Relaxed structures from a DFT study of H2S adsorbed on fluorinated rutile GeO2(110), with 5.6 terminal F and 5.6 bridging F per nm²

They can include metastable forms and reference structures, such as a clean host or a free molecule. Learned potentials proposed many of the starting structures, and made any amorphous part.

A slab (F24Ge48H2O84S), relaxed in r2SCAN+rVV10 with the first 78 atoms held:
159
Lattice="10.6193 0 0 3.3333 10.0826 0 0 0 30" pbc="T T F"
F 0.001 0 5
F 2.326 1.68 5
F 4.652 3.361 5
F 6.977 5.042 5
F 9.302 6.722 5
F 11.627 8.402 5
F 6.473 0.841 5.663
F 8.798 2.521 5.663
F 11.123 4.201 5.662
F 2.83 5.882 5.662
F 5.155 7.562 5.662
F 7.481 9.243 5.663
Ge 0 0.001 6.717
Ge 2.326 1.681 6.717
Ge 4.651 3.361 6.717
Ge 6.977 5.042 6.717
Ge 9.302 6.722 6.717
Ge 11.627 8.403 6.717
O 8.725 0.173 6.83
O 4.22 1.508 6.831
O 11.05 1.853 6.83
O 6.546 3.189 6.831
O 2.756 3.534 6.83
O 8.871 4.869 6.831
O 5.082 5.214 6.83
O 11.197 6.55 6.83
O 7.407 6.895 6.83
O 2.903 8.23 6.83
O 9.733 8.575 6.83
O 5.228 9.91 6.83
Ge 5.31 0.001 6.934
Ge 7.635 1.681 6.933
Ge 9.961 3.361 6.933
Ge 1.667 5.042 6.933
Ge 3.992 6.722 6.933
Ge 6.318 8.403 6.933
O 6.473 0.841 8.081
O 8.798 2.521 8.082
O 11.123 4.201 8.081
O 2.829 5.882 8.081
O 5.155 7.562 8.081
O 7.48 9.243 8.081
O 0.001 0 8.687
O 2.326 1.681 8.687
O 4.651 3.361 8.687
O 6.977 5.042 8.687
O 9.302 6.722 8.687
O 11.628 8.402 8.687
Ge 1.163 0.841 9.883
Ge 3.489 2.521 9.883
Ge 5.814 4.201 9.883
Ge 8.139 5.882 9.883
Ge 10.465 7.562 9.883
Ge 12.79 9.243 9.883
O 8.341 0.704 9.957
Ge 6.473 0.841 10.008
O 4.604 0.977 9.957
O 10.666 2.385 9.957
Ge 8.798 2.521 10.009
O 6.93 2.657 9.957
O 2.373 4.065 9.957
Ge 11.123 4.201 10.009
O 9.255 4.338 9.958
O 4.698 5.745 9.957
Ge 2.83 5.882 10.008
O 11.581 6.018 9.957
O 7.023 7.426 9.957
Ge 5.155 7.562 10.008
O 3.287 7.699 9.958
O 9.349 9.106 9.957
Ge 7.481 9.243 10.008
O 5.612 9.379 9.957
O 0 0.001 11.112
O 2.326 1.681 11.112
O 4.651 3.361 11.112
O 6.976 5.042 11.112
O 9.302 6.722 11.112
O 11.627 8.403 11.112
O 6.473 0.84 11.885
O 8.799 2.521 11.885
O 11.123 4.201 11.886
O 2.83 5.882 11.886
O 5.155 7.562 11.885
O 7.481 9.242 11.885
Ge 0 0 12.987
O 8.751 0.137 13.041
O 4.195 1.543 13.038
Ge 2.326 1.681 12.989
O 11.077 1.817 13.042
O 6.519 3.225 13.04
Ge 4.65 3.36 12.989
O 2.783 3.497 13.04
O 8.845 4.905 13.04
Ge 6.977 5.041 12.987
O 5.108 5.177 13.042
O 11.17 6.586 13.04
Ge 9.302 6.722 12.987
O 7.434 6.858 13.041
O 2.876 8.266 13.04
Ge 11.627 8.402 12.987
O 9.759 8.539 13.04
O 5.202 9.947 13.04
Ge 5.31 0.001 13.11
Ge 7.636 1.681 13.112
Ge 9.961 3.361 13.114
Ge 1.667 5.041 13.113
Ge 3.992 6.721 13.113
Ge 6.317 8.402 13.111
O 6.471 0.84 14.309
O 8.797 2.521 14.309
O 11.124 4.202 14.31
O 2.829 5.881 14.31
O 5.155 7.563 14.308
O 7.481 9.244 14.308
O 0 0 14.915
O 2.33 1.681 14.917
O 4.649 3.357 14.915
O 6.978 5.041 14.914
O 9.303 6.723 14.915
O 11.627 8.403 14.916
Ge 1.162 0.841 16.059
Ge 3.488 2.521 16.075
Ge 5.813 4.202 16.057
Ge 8.14 5.881 16.062
Ge 10.466 7.561 16.062
Ge 12.791 9.242 16.062
O 8.367 0.667 16.17
O 4.579 1.012 16.18
O 10.689 2.35 16.166
O 6.905 2.691 16.168
O 2.399 4.028 16.173
O 9.229 4.375 16.168
O 4.724 5.713 16.163
O 11.555 6.053 16.169
O 7.051 7.389 16.167
O 3.26 7.735 16.169
O 9.374 9.071 16.17
O 5.588 9.413 16.168
Ge 6.474 0.84 16.273
Ge 8.798 2.521 16.277
Ge 11.123 4.201 16.28
Ge 2.831 5.882 16.279
Ge 5.155 7.562 16.276
Ge 7.48 9.24 16.27
F 2.311 1.671 17.333
F 4.665 3.375 17.332
F 6.978 5.043 17.333
F 9.304 6.724 17.335
F 11.625 8.402 17.335
F 3.332 10.081 17.333
F 6.476 0.835 17.998
F 8.794 2.521 17.997
F 11.12 4.201 17.997
F 2.833 5.883 17.997
F 5.158 7.562 17.996
F 7.484 9.232 17.996
H 4.502 0.756 19.603
S 3.962 1.88 20.106
H 5.165 2.47 20.198

A slab (F24Ge48H2O84S), relaxed in r2SCAN+rVV10 with the first 78 atoms held:
159
Lattice="10.6193 0 0 3.3333 10.0826 0 0 0 30" pbc="T T F"
F 0.001 0 5
F 2.326 1.68 5
F 4.652 3.361 5
F 6.977 5.042 5
F 9.302 6.722 5
F 11.627 8.402 5
F 6.473 0.841 5.663
F 8.798 2.521 5.663
F 11.123 4.201 5.662
F 2.83 5.882 5.662
F 5.155 7.562 5.662
F 7.481 9.243 5.663
Ge 0 0.001 6.717
Ge 2.326 1.681 6.717
Ge 4.651 3.361 6.717
Ge 6.977 5.042 6.717
Ge 9.302 6.722 6.717
Ge 11.627 8.403 6.717
O 8.725 0.173 6.83
O 4.22 1.508 6.831
O 11.05 1.853 6.83
O 6.546 3.189 6.831
O 2.756 3.534 6.83
O 8.871 4.869 6.831
O 5.082 5.214 6.83
O 11.197 6.55 6.83
O 7.407 6.895 6.83
O 2.903 8.23 6.83
O 9.733 8.575 6.83
O 5.228 9.91 6.83
Ge 5.31 0.001 6.934
Ge 7.635 1.681 6.933
Ge 9.961 3.361 6.933
Ge 1.667 5.042 6.933
Ge 3.992 6.722 6.933
Ge 6.318 8.403 6.933
O 6.473 0.841 8.081
O 8.798 2.521 8.082
O 11.123 4.201 8.081
O 2.829 5.882 8.081
O 5.155 7.562 8.081
O 7.48 9.243 8.081
O 0.001 0 8.687
O 2.326 1.681 8.687
O 4.651 3.361 8.687
O 6.977 5.042 8.687
O 9.302 6.722 8.687
O 11.628 8.402 8.687
Ge 1.163 0.841 9.883
Ge 3.489 2.521 9.883
Ge 5.814 4.201 9.883
Ge 8.139 5.882 9.883
Ge 10.465 7.562 9.883
Ge 12.79 9.243 9.883
O 8.341 0.704 9.957
Ge 6.473 0.841 10.008
O 4.604 0.977 9.957
O 10.666 2.385 9.957
Ge 8.798 2.521 10.009
O 6.93 2.657 9.957
O 2.373 4.065 9.957
Ge 11.123 4.201 10.009
O 9.255 4.338 9.958
O 4.698 5.745 9.957
Ge 2.83 5.882 10.008
O 11.581 6.018 9.957
O 7.023 7.426 9.957
Ge 5.155 7.562 10.008
O 3.287 7.699 9.958
O 9.349 9.106 9.957
Ge 7.481 9.243 10.008
O 5.612 9.379 9.957
O 0 0.001 11.112
O 2.326 1.681 11.112
O 4.651 3.361 11.112
O 6.976 5.042 11.112
O 9.302 6.722 11.112
O 11.627 8.403 11.112
O 6.473 0.84 11.885
O 8.799 2.521 11.885
O 11.124 4.201 11.885
O 2.83 5.882 11.886
O 5.155 7.562 11.886
O 7.481 9.242 11.885
Ge 0 0 12.987
O 8.751 0.137 13.041
O 4.194 1.544 13.04
Ge 2.326 1.681 12.987
O 11.076 1.817 13.041
O 6.521 3.224 13.038
Ge 4.652 3.361 12.989
O 2.783 3.497 13.042
O 8.845 4.905 13.041
Ge 6.976 5.041 12.989
O 5.108 5.178 13.04
O 11.171 6.586 13.04
Ge 9.302 6.722 12.987
O 7.434 6.858 13.042
O 2.876 8.267 13.04
Ge 11.627 8.402 12.987
O 9.759 8.539 13.041
O 5.202 9.947 13.04
Ge 5.309 0 13.112
Ge 7.635 1.68 13.11
Ge 9.961 3.362 13.111
Ge 1.668 5.042 13.113
Ge 3.993 6.722 13.113
Ge 6.318 8.402 13.113
O 6.473 0.842 14.309
O 8.797 2.521 14.309
O 11.123 4.202 14.309
O 2.83 5.882 14.31
O 5.155 7.562 14.31
O 7.481 9.243 14.309
O 0 0 14.915
O 2.326 1.679 14.914
O 4.656 3.361 14.915
O 6.975 5.037 14.917
O 9.303 6.721 14.915
O 11.627 8.403 14.916
Ge 1.164 0.839 16.062
Ge 3.488 2.522 16.057
Ge 5.814 4.201 16.076
Ge 8.139 5.882 16.059
Ge 10.466 7.561 16.062
Ge 12.791 9.241 16.062
O 8.367 0.668 16.17
O 4.58 1.011 16.168
O 10.693 2.347 16.166
O 6.906 2.692 16.181
O 2.395 4.03 16.163
O 9.23 4.37 16.169
O 4.725 5.708 16.173
O 11.554 6.055 16.169
O 7.05 7.393 16.166
O 3.261 7.733 16.169
O 9.376 9.07 16.169
O 5.586 9.415 16.168
Ge 6.472 0.839 16.274
Ge 8.801 2.52 16.268
Ge 11.124 4.202 16.276
Ge 2.83 5.881 16.279
Ge 5.156 7.562 16.279
Ge 7.48 9.242 16.277
F -0.001 -0.001 17.335
F 2.324 1.679 17.333
F 4.633 3.352 17.332
F 6.99 5.052 17.335
F 9.304 6.723 17.334
F 11.629 8.404 17.335
F 6.477 0.835 17.998
F 8.813 2.512 17.996
F 11.122 4.198 17.996
F 2.827 5.879 17.997
F 5.157 7.565 17.997
F 7.482 9.247 17.997
H 7.376 2.966 19.632
H 5.6 2.332 20.012
S 6.243 3.507 20.113
